Relaxed crystal structures

PrY3Zn2 (P4/mmm), relaxed in r2SCAN:
{"group": "P4/mmm", "cell": {"a": 3.59, "c": 12.445}, "sites": [["Pr", "1a", 0, 0, 0], ["Y", "1d", 0.5, 0.5, 0.5], ["Y", "2h", 0.5, 0.5, 0.2177], ["Zn", "2g", 0, 0, 0.3591]]}

ZnGaSnSb3 (Imm2), relaxed in r2SCAN:
{"group": "Imm2", "cell": {"a": 4.429, "b": 4.449, "c": 18.7}, "sites": [["Zn", "2a", 0, 0, 0], ["Ga", "2a", 0, 0, 0.3468], ["Sn", "2a", 0, 0, 0.6698], ["Sb", "2b", 0, 0.5, 0.2649], ["Sb", "2b", 0, 0.5, 0.577], ["Sb", "2b", 0, 0.5, 0.9251]]}

ZnGaSnSb3 (I-42d), relaxed in r2SCAN:
{"group": "I-42d", "cell": {"a": 6.252, "c": 37.651}, "sites": [["Ga", "4a", 0, 0, 0], ["Ga", "4b", 0, 0, 0.5], ["Zn", "8c", 0, 0, 0.1677], ["Sn", "8c", 0, 0, 0.3328], ["Sb", "8d", 0.2216, 0.25, 0.125], ["Sb", "16e", 0.2372, 0.7376, 0.04]]}

Ca3ZnSi2 (P21/m), relaxed in r2SCAN:
{"group": "P2_1/m", "cell": {"a": 7.472, "b": 4.424, "c": 8.614, "beta": 88.27}, "sites": [["Ca", "2e", -0.0116, 0.25, 0.7367], ["Ca", "2e", 0.5209, 0.25, 0.8372], ["Ca", "2e", 0.6775, 0.25, 0.4315], ["Zn", "2e", 0.1632, 0.25, 0.0648], ["Si", "2e", 0.274, 0.25, 0.3517], ["Si", "2e", 0.79, 0.25, 0.0891]]}

PrY3Zn2 (P21/m), relaxed in r2SCAN:
{"group": "P2_1/m", "cell": {"a": 6.975, "b": 5.036, "c": 9.168, "beta": 89.61}, "sites": [["Pr", "2e", 0.0119, 0.25, 0.6859], ["Y", "2e", 0.5169, 0.25, 0.8127], ["Y", "2e", 0.1638, 0.25, 0.0746], ["Y", "2e", 0.6564, 0.25, 0.4169], ["Zn", "2e", 0.2423, 0.25, 0.3951], ["Zn", "2e", 0.7319, 0.25, 0.0967]]}
